Relaxed structures from a DFT study of an ordered monolayer of the thiol C12H26S (R-SH → RS* + ½ H2, R = dodecyl) on bare TiN(100)

They can include metastable forms, forms that only their symmetry keeps from distorting, and reference structures, such as a clean host or a free molecule. Many lattices were held, and may come from another functional. Learned potentials proposed many of the starting structures, and made any amorphous part.

A slab (24 C, 50 H, 20 N, 2 S and 20 Ti atoms), relaxed in rev-vdW-DF2 with the first 20 atoms held:
116
Lattice="5.7992 3.3138 0 -3.3138 5.7992 0 0 0 42" pbc="T T F"
N 0 0 1
Ti -0.414 2.071 1
N 1.657 2.485 1
Ti 3.728 2.9 1
N -0.828 4.142 1
Ti 1.243 4.556 1
N 3.314 4.971 1
Ti -1.243 6.213 1
N 0.828 6.628 1
Ti 2.9 7.042 1
Ti 0 0 3.112
N -0.414 2.071 3.112
Ti 1.657 2.485 3.112
N 3.728 2.9 3.112
Ti -0.828 4.142 3.112
N 1.243 4.557 3.112
Ti 3.314 4.971 3.112
N -1.243 6.213 3.112
Ti 0.828 6.628 3.112
N 2.9 7.042 3.112
Ti -0.399 2.098 5.22
Ti 3.702 2.919 5.23
N 5.796 3.313 5.237
Ti -1.219 6.198 5.219
Ti 2.884 7.018 5.228
N 1.663 2.484 5.27
N -0.832 4.138 5.268
Ti 1.245 4.559 5.266
N 3.318 4.98 5.277
N 0.822 6.634 5.276
Ti 2.482 9.106 7.215
N -0.354 2.04 7.266
N 3.76 2.965 7.305
N -1.271 6.148 7.258
N 2.835 7.079 7.293
Ti 1.696 2.492 7.392
Ti -0.812 4.096 7.387
Ti 3.313 5.026 7.388
Ti 0.776 6.635 7.379
N 1.243 4.559 7.469
S -0.72 7.264 9.535
S -1.431 2.848 9.554
H 2.81 7.992 9.838
H 3.958 3.356 10.218
C 3.235 7.225 10.516
H 1.704 4.249 10.623
C 3.221 2.702 10.718
H 2.391 6.613 10.875
H -0.945 5.114 11.274
C 2.122 3.544 11.367
H 0.446 7.93 11.493
H 0.219 0.548 11.679
H 1.282 2.894 11.674
C -1.834 4.593 11.673
H 3.54 4.913 12.26
H -1.463 3.823 12.376
C -2.73 5.592 12.404
C 2.677 4.297 12.579
H 1.246 5.93 12.618
H 2.171 8.385 12.787
H -1.168 6.869 13.196
H 3.09 3.559 13.296
C 1.664 5.175 13.313
H -0.065 2.208 13.603
H 0.802 4.559 13.635
C -2.045 6.304 13.569
H 3.161 6.462 14.199
C 0.322 1.449 14.311
H -1.642 5.553 14.278
C 2.279 5.878 14.525
H 0.921 7.563 14.583
H 5.235 4.192 14.651
H 1.834 2.737 15.176
H 2.673 5.112 15.224
C 1.319 6.797 15.278
C 0.957 2.15 15.511
H -0.405 3.832 15.56
H 0.44 6.217 15.619
H 2.854 8.062 16.13
H 1.355 1.389 16.211
C -0.012 3.066 16.258
H 3.96 3.405 16.54
C 1.969 7.492 16.474
H -0.893 2.479 16.585
H 1.496 4.341 17.146
C 4.341 2.628 17.233
H 2.361 6.724 17.172
C 0.613 3.758 17.47
H -0.725 5.457 17.518
H 3.451 2.062 17.568
H 0.09 0.553 18.097
H 1 2.99 18.168
C -0.356 4.677 18.213
C 5 3.302 18.436
H -1.252 4.099 18.514
H 3.686 5.02 18.524
H 1.164 5.904 19.146
H 2.07 8.321 19.123
C 4.069 4.237 19.208
C 0.254 5.347 19.444
H -1.044 7.072 19.441
H 3.178 3.675 19.549
H -0.176 2.156 20.068
H 0.596 4.569 20.155
C -0.711 6.295 20.155
C 4.738 4.904 20.412
H -1.622 5.739 20.441
H 3.41 6.632 20.522
H 5.123 4.122 21.093
H 0.796 7.535 21.135
C 3.797 5.834 21.178
C -0.11 6.961 21.392
H 2.927 5.283 21.571
H 2.49 1.855 21.866
H -1.495 3.003 22.028
H 0.178 6.208 22.145

A slab (24 C, 50 H, 20 N, 2 S and 20 Ti atoms), relaxed in rev-vdW-DF2 with the first 20 atoms held:
116
Lattice="0 10.77 0 -4.1423 -0.8285 0 0 0 42" pbc="T T F"
Ti -2.071 -0.414 1
N 0 0 1
N -2.485 1.657 1
Ti -0.414 2.071 1
Ti -2.9 3.728 1
N -0.828 4.142 1
N -3.314 5.799 1
Ti -1.243 6.213 1
Ti -3.728 7.87 1
N -1.657 8.285 1
N -2.071 -0.414 3.112
Ti 0 0 3.112
Ti -2.485 1.657 3.112
N -0.414 2.071 3.112
N -2.9 3.728 3.112
Ti -0.828 4.142 3.112
Ti -3.314 5.799 3.112
N -1.243 6.214 3.112
N -3.728 7.87 3.112
Ti -1.657 8.285 3.112
Ti -2.085 -0.411 5.227
Ti -0.399 2.066 5.222
Ti -2.896 3.743 5.247
N -0.822 4.141 5.246
Ti -1.244 6.211 5.217
Ti -3.729 7.858 5.242
N -2.474 1.661 5.269
N -3.316 5.798 5.251
N -1.661 8.284 5.251
N -0.01 10.764 5.268
N -0.364 2.121 7.275
Ti -0.82 4.155 7.25
N -1.252 6.201 7.296
Ti -1.662 8.27 7.261
N -2.12 10.303 7.282
Ti -0.026 0.018 7.37
Ti -2.451 1.643 7.371
N -2.883 3.725 7.389
N -3.735 7.889 7.359
Ti -3.315 5.801 7.461
S -1.13 0.97 9.536
H -0.312 4.643 9.783
S -3.543 6.084 9.806
H -2.312 9.65 9.834
C -1.899 -0.358 10.527
C -4.127 4.527 10.57
H -2.251 3.485 10.853
H -0.049 9.377 10.93
H -2.761 0.08 11.056
H -0.889 5.621 11.14
C -3.086 3.867 11.467
C -0.91 9.773 11.495
H -4.098 1.959 11.644
H -1.942 7.878 11.617
H -2.662 4.637 12.139
H -0.516 10.55 12.177
C -3.675 2.736 12.311
C -1.534 8.639 12.31
H -1.814 1.692 12.672
H -3.834 6.744 12.671
H -0.381 3.959 12.901
H -2.393 9.027 12.888
C -2.655 2.105 13.259
C -0.537 7.974 13.26
H -1.596 6.098 13.447
H -3.697 0.23 13.511
H -2.216 2.895 13.899
H -0.102 8.742 13.93
C -3.246 1.014 14.149
C -1.147 6.862 14.111
H -1.402 -0.058 14.503
H -3.461 4.928 14.454
H -4.081 1.437 14.738
H -1.986 7.272 14.704
C -0.145 6.189 15.049
C -2.235 0.367 15.093
H -1.221 4.328 15.288
H -3.301 9.274 15.332
H -1.782 1.148 15.735
H -3.822 6.13 15.695
C -0.758 5.102 15.931
C -2.837 10.047 15.976
H -3.074 3.168 16.287
H -1.008 8.943 16.314
H -1.587 5.535 16.522
H -3.664 -0.295 16.573
C -3.899 3.609 16.876
C -1.829 9.38 16.91
H -0.842 2.586 17.124
H -2.898 7.52 17.159
H -3.433 4.384 17.514
H -1.359 10.154 17.548
C -0.378 3.361 17.765
C -2.444 8.301 17.799
H -2.703 1.419 18.137
H -0.624 7.194 18.181
H -1.207 3.803 18.348
H -3.279 8.736 18.378
C -3.531 1.863 18.72
C -1.451 7.646 18.759
H -0.514 0.865 18.931
H -2.558 5.813 19.011
H -3.068 2.631 19.369
H -0.986 8.426 19.394
C -0.034 1.612 19.59
C -2.089 6.583 19.652
H -2.379 -0.395 19.979
H -0.29 5.419 20.079
H -0.854 2.065 20.176
H -2.916 7.042 20.222
C -3.208 0.073 20.534
C -1.116 5.911 20.619
H -3.718 -0.721 21.105
H -1.623 5.143 21.226
H -2.765 0.777 21.259
H -0.669 6.645 21.31

A slab (24 C, 50 H, 20 N, 2 S and 20 Ti atoms), relaxed in rev-vdW-DF2 with the first 20 atoms held:
116
Lattice="0 10.77 0 -4.1423 -0.8285 0 0 0 42" pbc="T T F"
Ti -2.071 -0.414 1
N 0 0 1
N -2.485 1.657 1
Ti -0.414 2.071 1
Ti -2.9 3.728 1
N -0.828 4.142 1
N -3.314 5.799 1
Ti -1.243 6.213 1
Ti -3.728 7.87 1
N -1.657 8.285 1
N -2.071 -0.414 3.112
Ti 0 0 3.112
Ti -2.485 1.657 3.112
N -0.414 2.071 3.112
N -2.9 3.728 3.112
Ti -0.828 4.142 3.112
Ti -3.314 5.799 3.112
N -1.243 6.214 3.112
N -3.728 7.87 3.112
Ti -1.657 8.285 3.112
N -0.005 -0.002 5.25
Ti -0.424 2.074 5.218
Ti -2.882 3.724 5.225
N -3.306 5.799 5.249
Ti -1.237 6.232 5.25
Ti -3.729 7.868 5.221
Ti -2.073 10.343 5.244
N -2.493 1.652 5.26
N -0.815 4.149 5.274
N -1.659 8.285 5.255
N -0.464 2.024 7.265
N -2.852 3.778 7.288
Ti -3.3 5.811 7.257
N -3.737 7.862 7.304
Ti -0.01 10.762 7.259
N -2.082 -0.399 7.373
Ti -2.505 1.678 7.37
Ti -0.786 4.121 7.357
N -1.221 6.21 7.383
Ti -1.663 8.291 7.474
S -3.497 2.465 9.565
H -0.738 1.317 9.725
H -3.364 6.506 9.773
S -1.88 8.419 9.843
H -1.668 6.017 10.158
H -3.229 0.209 10.343
C -4.075 0.919 10.356
C -2.457 6.761 10.369
H -1.366 -0.056 11.787
C -0.446 1.911 11.784
H -1.382 2.501 11.775
H -4.056 4.967 11.819
C -2.829 6.761 11.851
H -3.671 7.461 12.004
H -2.357 4.673 12.193
C -0.674 0.535 12.418
H -3.853 1.653 12.38
C -3.194 5.374 12.382
H -1.974 7.161 12.428
H -3.86 9.919 12.403
H -1.961 9.32 13.829
C -1.204 0.579 13.85
H -2.194 1.075 13.869
H -0.558 4.411 13.927
C -3.515 5.396 13.878
H -0.225 6.907 14.063
H -2.981 3.336 14.262
H -2.655 5.831 14.426
H -0.536 1.205 14.474
C -3.832 4.018 14.46
H -0.319 9.477 14.469
C -1.319 9.956 14.471
H -2.886 -0.367 15.898
H -2.537 7.898 15.886
C -1.871 9.959 15.896
H -1.141 3.052 16.027
C -4.117 4.046 15.962
H -0.831 5.548 16.162
H -3.557 1.989 16.334
H -1.248 -0.149 16.529
C -0.268 3.493 16.547
H -3.249 4.49 16.489
H -0.908 8.131 16.534
C -1.926 8.567 16.526
H -3.108 6.487 17.945
C -2.489 8.561 17.947
H -3.516 8.977 17.938
H -1.684 1.678 18.106
C -0.533 3.509 18.052
H -1.39 4.178 18.267
H -4.099 0.627 18.412
C -0.815 2.122 18.63
H -3.804 3.124 18.573
H -1.482 6.757 18.587
C -2.51 7.17 18.581
H -1.889 9.244 18.58
H -3.68 5.077 19.976
C -3.07 7.148 20.004
H -4.1 7.556 20.002
C -1.084 2.125 20.135
H -2.206 0.28 20.174
H -1.954 2.776 20.352
H -0.477 0.079 20.485
H -2.053 5.34 20.611
C -3.081 5.748 20.621
H -2.474 7.829 20.645
C -1.345 0.73 20.704
H -0.223 2.582 20.662
C -3.632 5.716 22.045
H -0.521 6.933 22.08
C -1.616 0.736 22.208
H -2.489 1.365 22.449
H -3.645 4.693 22.453
H -1.816 -0.278 22.589
H -3.021 6.339 22.72
H -0.753 1.14 22.763

A slab (12 C, 25 H, 12 N, 1 S and 12 Ti atoms), relaxed in rev-vdW-DF2 with the first 12 atoms held:
62
Lattice="-3.3138 5.7992 0 -4.1423 -0.8285 0 0 0 42" pbc="T T F"
Ti -2.071 -0.414 1
N 0 0 1
Ti -4.557 1.243 1
N -2.485 1.657 1
N -4.971 3.314 1
Ti -2.9 3.728 1
N -2.071 -0.414 3.112
Ti 0 0 3.112
N -4.557 1.243 3.112
Ti -2.485 1.657 3.112
Ti -4.971 3.314 3.112
N -2.9 3.728 3.112
Ti -4.569 1.253 5.221
Ti -2.884 3.714 5.227
Ti -2.072 -0.411 5.26
N -2.492 1.651 5.265
N -4.962 3.319 5.274
N -3.314 5.797 5.255
Ti -0.002 0.003 7.26
N -4.602 1.197 7.279
N -2.858 3.774 7.288
N -2.071 -0.414 7.432
Ti -2.507 1.674 7.373
Ti -4.936 3.3 7.376
S -3.564 2.561 9.559
H -4.864 0.539 9.741
H -2.51 -0.103 10.39
C -4.277 1.143 10.459
C -3.222 0.282 11.147
H -5.005 1.54 11.187
H -3.577 5.095 11.209
H -2.63 0.907 11.839
H -5.383 3.667 11.899
C -7.151 4.906 11.91
H -0.43 0.321 12.643
C -6.114 4.052 12.636
H -3.14 3.066 12.701
H -5.536 4.688 13.334
C -2.587 3.713 13.408
H -4.942 1.663 13.481
H -3.345 4.103 14.115
H -2.719 1.049 14.241
C -5.708 2.05 14.18
C -2.183 1.71 14.949
H -5.16 2.704 14.885
H -0.381 0.518 15.049
H -2.957 2.096 15.64
C -1.165 0.886 15.738
H -5.612 4.845 15.758
C -1.78 -0.297 16.484
H -4.786 0.714 16.46
H -3.294 4.307 16.591
H -2.566 0.07 17.17
H -5.241 2.858 17.284
C -4.08 4.677 17.276
C -4.708 3.495 18.014
H -3.564 5.333 18.003
H -2.925 2.235 18.133
H -5.485 3.872 18.703
C -3.709 2.642 18.794
H -4.208 1.79 19.285
H -3.204 3.231 19.577

A slab (12 C, 25 H, 12 N, 1 S and 12 Ti atoms), relaxed in rev-vdW-DF2 with the first 12 atoms held:
62
Lattice="-3.3138 5.7992 0 -4.1423 -0.8285 0 0 0 42" pbc="T T F"
Ti -2.071 -0.414 1
N 0 0 1
Ti -4.557 1.243 1
N -2.485 1.657 1
N -4.971 3.314 1
Ti -2.9 3.728 1
N -2.071 -0.414 3.112
Ti 0 0 3.112
N -4.557 1.243 3.112
Ti -2.485 1.657 3.112
Ti -4.971 3.314 3.112
N -2.9 3.728 3.112
Ti -2.893 3.743 5.217
Ti -5.396 5.368 5.231
N -0.012 0.002 5.269
Ti -4.559 1.243 5.26
N -2.487 1.655 5.256
N -4.962 3.312 5.267
N -2.132 -0.392 7.302
Ti -2.488 1.649 7.265
N -2.842 3.707 7.256
N -4.56 1.24 7.43
Ti -4.948 3.334 7.375
Ti -3.34 5.781 7.367
S -3.857 4.34 9.53
H -3.057 0.533 10.083
H -1.528 1.255 10.658
C -2.282 0.473 10.873
C -4.953 4.887 10.889
H -5.743 4.121 10.979
H -4.466 2.139 11.764
H -4.318 4.812 11.788
C -2.914 0.705 12.254
H -2.935 2.87 12.252
H -3.626 -0.121 12.457
C -3.627 2.035 12.477
H -2.117 0.6 13.017
H -5.721 3.587 13.554
C -4.138 2.154 13.917
H -4.176 4.314 14.009
H -4.822 1.307 14.13
C -4.854 3.466 14.231
H -3.284 2.031 14.612
H -6.917 4.998 15.31
H -2.055 -0.06 15.724
C -5.326 3.577 15.68
H -6.003 2.731 15.915
C -6.04 4.895 15.979
H -4.458 3.467 16.358
H -4.79 0.632 17.076
C -6.492 5.031 17.432
H -3.242 1.394 17.452
C -3.898 0.545 17.728
H -3.016 5.012 17.689
H -5.613 4.936 18.099
H -1.817 2.921 18.848
C -4.325 0.688 19.189
H -4.413 2.868 19.243
H -0.831 0.663 19.461
C -5.055 2.001 19.471
H -3.431 0.61 19.837
H -5.364 2.081 20.525

A slab (12 C, 25 H, 12 N, 1 S and 12 Ti atoms), relaxed in rev-vdW-DF2 with the first 12 atoms held:
62
Lattice="-3.3138 5.7992 0 -4.1423 -0.8285 0 0 0 42" pbc="T T F"
Ti -2.071 -0.414 1
N 0 0 1
Ti -4.557 1.243 1
N -2.485 1.657 1
N -4.971 3.314 1
Ti -2.9 3.728 1
N -2.071 -0.414 3.112
Ti 0 0 3.112
N -4.557 1.243 3.112
Ti -2.485 1.657 3.112
Ti -4.971 3.314 3.112
N -2.9 3.728 3.112
Ti -2.074 -0.379 5.246
Ti -4.556 1.241 5.224
Ti -2.887 3.696 5.241
N -2.486 1.655 5.259
N -4.968 3.322 5.255
N -3.309 5.792 5.25
Ti -4.138 -0.825 7.263
N -4.569 1.234 7.303
Ti -4.958 3.304 7.264
N -2.888 3.743 7.376
N -5.372 5.379 7.367
Ti -2.488 1.669 7.473
H -4.299 -0.154 9.597
S -2.798 1.721 9.848
H -5.896 5.11 9.855
C -3.364 0.016 10.191
H -4.087 4.621 11.342
H -6.504 3.463 11.485
C -3.688 -0.239 11.659
C -3.178 4.913 11.903
H -4.529 0.407 11.97
H -2.814 0.055 12.27
H -2.76 2.51 13.085
H -4.507 2.741 13.176
C -3.346 4.564 13.381
C -3.549 3.069 13.625
H -4.189 5.138 13.816
H -6.585 4.067 13.928
H -2.893 0.655 14.74
H -4.63 0.839 14.997
C -3.508 2.692 15.104
C -3.643 1.191 15.355
H -2.55 3.044 15.536
H -4.301 3.235 15.655
H -6.133 4.578 16.388
H -3.717 5.555 16.725
C -3.455 0.795 16.819
C -6.863 5.088 17.047
H -2.467 1.155 17.168
H -4.204 1.315 17.449
H -5.977 2.672 17.954
H -3.536 3.614 18.397
C -6.608 4.66 18.492
C -2.527 3.973 18.675
H -5.612 5.03 18.81
H -4.028 -0.651 19.163
C -2.183 3.509 20.089
H -2.242 2.413 20.18
H -5.303 2.986 20.366
H -2.873 3.946 20.831

A slab (24 C, 50 H, 28 N, 2 S and 28 Ti atoms), relaxed in rev-vdW-DF2 with the first 28 atoms held:
132
Lattice="-5.7992 7.4561 0 -5.7992 -3.3138 0 0 0 42" pbc="T T F"
Ti -6.214 -1.243 1
N -4.142 -0.829 1
Ti -2.071 -0.414 1
N 0 0 1
N -6.628 0.828 1
Ti -4.557 1.243 1
N -2.485 1.657 1
N -9.113 2.485 1
Ti -7.042 2.9 1
N -4.971 3.314 1
Ti -2.9 3.728 1
Ti -9.527 4.556 1
N -7.456 4.971 1
Ti -5.385 5.385 1
N -6.214 -1.243 3.112
Ti -4.142 -0.829 3.112
N -2.071 -0.414 3.112
Ti 0 0 3.112
Ti -6.628 0.828 3.112
N -4.557 1.243 3.112
Ti -2.485 1.657 3.112
Ti -9.113 2.485 3.112
N -7.042 2.9 3.112
Ti -4.971 3.314 3.112
N -2.9 3.728 3.112
N -9.527 4.557 3.112
Ti -7.456 4.971 3.112
N -5.385 5.385 3.112
Ti -6.223 -1.251 5.206
N -4.141 -0.823 5.247
Ti -2.055 -0.409 5.217
N -6.626 0.828 5.247
Ti -7.02 2.899 5.216
Ti -2.918 3.711 5.239
Ti -9.545 4.547 5.233
N -7.462 4.965 5.248
Ti -5.387 5.374 5.235
Ti -4.541 1.272 5.252
N -2.482 1.654 5.273
N -9.11 2.481 5.255
N -4.97 3.316 5.264
N -5.799 7.454 5.261
Ti -4.138 -0.832 7.242
Ti -6.619 0.849 7.248
N -6.187 -1.194 7.251
N -2.101 -0.465 7.276
Ti -9.13 2.484 7.258
N -7.064 2.883 7.321
Ti -7.452 4.955 7.256
N -5.391 5.414 7.348
Ti -5.809 -3.299 7.378
N -8.672 0.409 7.359
N -4.544 1.239 7.434
Ti -2.457 1.631 7.359
N -9.532 4.551 7.393
Ti -4.96 3.313 7.459
S -0.89 0.963 9.544
H -8.171 5.592 9.717
S -5.219 3.881 9.787
H -6.709 1.052 9.914
H -4.381 1.705 10.458
C -2.444 -1.257 10.645
H -3.387 -0.677 10.57
C -1.237 -0.338 10.787
C -5.199 2.361 10.805
H -6.127 6.498 10.835
C -6.517 1.591 10.871
H -7.362 2.294 10.998
H -9.532 3.682 11.027
H -2.243 2.553 11.352
H -1.316 0.197 11.749
H -5.676 -0.149 11.847
H -4.934 2.695 11.822
H -7.341 4.657 11.837
C -8.274 5.252 11.85
C -9.473 4.314 11.937
H -4.609 -2.549 11.956
C -6.49 0.582 12.023
C -7.795 -0.173 12.256
H -8.625 0.547 12.389
H -4.931 5.187 12.487
H -3.338 0.754 12.77
H -8.231 5.86 12.775
H -6.217 1.124 12.951
H -8.47 2.813 13.129
C -9.392 3.425 13.181
H -6.807 -1.741 13.373
C -4.798 5.824 13.384
C -1.905 2.217 13.473
H -5.717 6.438 13.457
C -3.134 1.338 13.688
H -4.025 1.979 13.836
H -6.059 3.414 13.955
H -9.269 4.068 14.075
H -4.402 -1.101 14.157
H -7.524 -0.49 14.382
H -3.774 4.317 14.555
C -4.683 4.944 14.628
H -2.1 -0.249 14.735
C -5.902 4.05 14.849
C -3 0.384 14.873
H -6.81 4.68 14.926
C -4.223 -0.507 15.074
H -5.122 0.127 15.199
H -7.166 1.64 15.407
H -4.532 5.584 15.519
H -5.521 -2.922 15.584
H -2.815 0.966 15.797
H -4.881 2.536 16.01
C -5.79 3.164 16.089
H -9.004 5.367 16.143
C -4.097 -1.445 16.273
C -7.007 2.268 16.306
H -7.915 2.895 16.395
C -5.327 -2.321 16.494
H -6.217 -1.677 16.623
H -2.469 3.14 16.851
H -5.639 3.8 16.982
H -6.697 6.072 17.046
H -3.905 -0.848 17.186
H -5.975 0.752 17.446
C -6.888 1.369 17.536
H -10.127 3.54 17.556
C -8.104 0.466 17.734
C -11.001 4.204 17.699
H -9.021 1.061 17.879
C -6.456 6.68 17.933
H -1.529 -0.131 18.132
H -6.741 1.999 18.432
H -4.98 -2.652 18.6
H -7.986 -0.192 18.608
H -6.341 5.996 18.788

A slab (24 C, 50 H, 28 N, 2 S and 28 Ti atoms), relaxed in rev-vdW-DF2 with the first 28 atoms held:
132
Lattice="-5.7992 7.4561 0 -5.7992 -3.3138 0 0 0 42" pbc="T T F"
Ti -6.214 -1.243 1
N -4.142 -0.829 1
Ti -2.071 -0.414 1
N 0 0 1
N -6.628 0.828 1
Ti -4.557 1.243 1
N -2.485 1.657 1
N -9.113 2.485 1
Ti -7.042 2.9 1
N -4.971 3.314 1
Ti -2.9 3.728 1
Ti -9.527 4.556 1
N -7.456 4.971 1
Ti -5.385 5.385 1
N -6.214 -1.243 3.112
Ti -4.142 -0.829 3.112
N -2.071 -0.414 3.112
Ti 0 0 3.112
Ti -6.628 0.828 3.112
N -4.557 1.243 3.112
Ti -2.485 1.657 3.112
Ti -9.113 2.485 3.112
N -7.042 2.9 3.112
Ti -4.971 3.314 3.112
N -2.9 3.728 3.112
N -9.527 4.557 3.112
Ti -7.456 4.971 3.112
N -5.385 5.385 3.112
Ti -6.224 -1.245 5.208
N -4.143 -0.827 5.241
Ti -2.058 -0.412 5.205
N -6.619 0.836 5.248
Ti -4.53 1.271 5.241
Ti -7.044 2.9 5.24
Ti -2.907 3.726 5.238
Ti -9.555 4.531 5.233
N -7.465 4.965 5.248
Ti -5.373 5.383 5.228
N -0.005 0.001 5.257
N -2.478 1.656 5.268
N -9.111 2.479 5.272
N -4.97 3.32 5.284
Ti -4.15 -0.826 7.23
Ti -6.613 0.86 7.241
Ti -7.478 4.942 7.241
N -6.176 -1.19 7.269
N -2.112 -0.464 7.26
N -8.634 0.379 7.298
N -5.448 5.414 7.281
Ti -0.032 0.009 7.367
N -4.535 1.249 7.427
Ti -2.441 1.629 7.359
Ti -9.154 2.486 7.389
N -7.042 2.902 7.42
Ti -4.923 3.333 7.387
N -9.547 4.554 7.411
S -1.21 0.572 9.549
S -4.224 4.785 9.576
H -7.856 0.426 9.73
H -5.741 -0.708 9.807
H -9.829 4.93 10.071
H -7.619 2.893 10.395
C -5.941 -1.581 10.462
C -8.525 0.926 10.461
C -4.62 -2.18 10.942
H -5.797 1.321 11.003
H -3.631 -0.263 11.128
C -7.811 2.097 11.14
H -3.009 3.471 11.2
H -6.522 -1.205 11.322
H -7.643 5.474 11.425
H -10.619 4.371 11.545
C -3.821 -1.158 11.752
C -6.493 1.673 11.79
H -8.484 2.541 11.898
H -5.598 3.638 11.937
C -8.284 5.776 12.277
H -3.835 1.893 12.448
H -1.576 0.262 12.491
H -6.674 0.802 12.451
H -4.435 -0.81 12.606
C -5.806 2.773 12.595
H -8.452 4.865 12.883
H -5.562 5.997 12.862
C -1.749 -0.635 13.115
C -4.507 2.284 13.238
H -6.493 3.143 13.382
H -3.575 4.232 13.406
C -6.217 6.338 13.689
H -7.597 -0.822 13.839
H -5.314 -2.474 13.876
H -2.405 -0.303 13.945
H -4.725 1.416 13.892
C -3.774 3.351 14.047
H -9.295 3.293 14.317
H -6.392 5.446 14.321
C -11.299 4.093 14.511
C -2.461 2.853 14.65
H -7.315 1.477 14.832
H -4.435 3.717 14.856
C -9.979 3.624 15.123
H -3.312 -1.864 15.339
H -5.552 -0.265 15.288
H -0.372 0.3 15.32
H -2.661 1.967 15.284
C -7.527 0.598 15.472
H -10.163 2.729 15.747
H -7.297 3.874 15.803
C -9.294 4.698 15.967
C -6.224 0.096 16.091
H -8.196 0.969 16.273
H -5.309 2.046 16.293
C -7.976 4.246 16.596
H -6.436 -0.787 16.725
H -3.521 0.318 16.686
H -7.085 6.21 16.711
H -9.986 5.026 16.766
C -5.498 1.154 16.922
H -5.263 4.506 17.241
H -8.162 3.38 17.261
C -7.27 5.352 17.384
C -4.175 0.663 17.509
H -6.16 1.497 17.74
H -3.235 2.62 17.729
C -5.952 4.896 18.009
H -4.364 -0.23 18.134
H -7.947 5.726 18.174
C -3.447 1.723 18.334
H -5.44 5.722 18.53
H -2.486 1.346 18.721
H -6.117 4.086 18.739
H -4.055 2.044 19.196

A slab (24 C, 50 H, 28 N, 2 S and 28 Ti atoms), relaxed in rev-vdW-DF2 with the first 28 atoms held:
132
Lattice="-5.7992 7.4561 0 -5.7992 -3.3138 0 0 0 42" pbc="T T F"
Ti -6.214 -1.243 1
N -4.142 -0.829 1
Ti -2.071 -0.414 1
N 0 0 1
N -6.628 0.828 1
Ti -4.557 1.243 1
N -2.485 1.657 1
N -9.113 2.485 1
Ti -7.042 2.9 1
N -4.971 3.314 1
Ti -2.9 3.728 1
Ti -9.527 4.556 1
N -7.456 4.971 1
Ti -5.385 5.385 1
N -6.214 -1.243 3.112
Ti -4.142 -0.829 3.112
N -2.071 -0.414 3.112
Ti 0 0 3.112
Ti -6.628 0.828 3.112
N -4.557 1.243 3.112
Ti -2.485 1.657 3.112
Ti -9.113 2.485 3.112
N -7.042 2.9 3.112
Ti -4.971 3.314 3.112
N -2.9 3.728 3.112
N -9.527 4.557 3.112
Ti -7.456 4.971 3.112
N -5.385 5.385 3.112
Ti -6.221 -1.248 5.198
N -4.139 -0.828 5.238
Ti -2.056 -0.413 5.216
N -6.622 0.836 5.242
Ti -4.532 1.267 5.232
Ti -7.038 2.905 5.239
Ti -2.913 3.725 5.231
Ti -9.557 4.53 5.246
Ti -5.377 5.383 5.233
N -0.005 -0.002 5.257
N -2.478 1.655 5.269
N -9.112 2.478 5.284
N -4.972 3.319 5.272
N -7.468 4.965 5.253
N -6.182 -1.192 7.223
Ti -4.149 -0.829 7.236
Ti -6.611 0.863 7.229
Ti -7.474 4.944 7.248
N -2.107 -0.455 7.301
N -8.632 0.387 7.288
N -5.446 5.417 7.302
Ti -0.035 0.002 7.369
N -4.536 1.246 7.403
Ti -2.432 1.639 7.353
Ti -9.157 2.462 7.381
N -7.038 2.898 7.419
Ti -4.931 3.312 7.397
N -9.548 4.547 7.429
H -5.267 -0.755 9.301
S -1.024 0.753 9.613
S -4.063 4.231 9.588
H -6.065 5.516 10.128
C -5.502 -1.424 10.16
H -4.604 -2.035 10.352
C -5.505 4.703 10.626
H -4.449 1.08 10.729
H -6.157 3.813 10.681
H -6.693 0.079 11.179
H -9.522 3.311 11.223
C -5.779 -0.52 11.356
H -3.648 -0.241 11.579
C -4.562 0.384 11.585
H -10.99 3.965 11.977
C -5.065 5.127 12.029
C -10.206 3.193 12.087
H -5.975 -1.136 12.253
H -3.095 2.628 12.296
H -4.369 4.367 12.423
H -8.341 5.144 12.625
H -5.947 5.116 12.697
C -4.592 1.182 12.886
H -5.438 1.9 12.872
H -2.446 1.206 13.11
C -3.283 1.93 13.135
H -8.571 2.713 13.407
C -9.421 3.422 13.378
C -8.891 4.847 13.541
H -3.942 -1.904 13.627
H -4.79 0.498 13.734
H -7.578 0.827 13.862
H -6.954 6.785 14.08
H -10.056 3.168 14.25
C -3.262 2.686 14.461
H -4.114 3.394 14.498
H -7.108 4.317 14.638
H -6.913 -0.575 14.703
C -7.762 0.135 14.707
C -7.975 4.997 14.756
C -7.467 6.418 14.991
H -2.529 -0.358 15.146
H -3.432 1.974 15.293
H -6.27 2.371 15.423
H -5.506 -2.453 15.539
H -8.51 4.645 15.661
C -7.759 0.922 16.018
H -8.606 1.637 16.018
H -5.654 5.843 16.018
C -6.517 6.517 16.185
H -5.613 0.965 16.261
C -6.458 1.68 16.266
C -6.007 -2.837 16.45
H -1.071 1.149 16.628
H -3.998 -0.988 16.934
H -7.947 0.229 16.862
H -4.878 3.821 16.966
H -7.027 6.135 17.09
H -9.994 4.015 17.471
C -5.043 -2.745 17.632
C -6.445 2.469 17.575
H -7.262 3.218 17.56
C -5.113 3.175 17.831
C -4.502 -1.332 17.857
H -4.307 2.418 17.868
H -5.351 -0.64 18.014
H -6.671 1.789 18.42
H -5.552 -3.096 18.551
H -8.488 5.528 18.917
C -3.537 -1.233 19.038
H -3.126 -0.216 19.142
C -5.096 4.01 19.109
H -5.868 4.797 19.078
H -4.123 4.505 19.256
H -4.041 -1.49 19.984
H -5.294 3.384 19.996
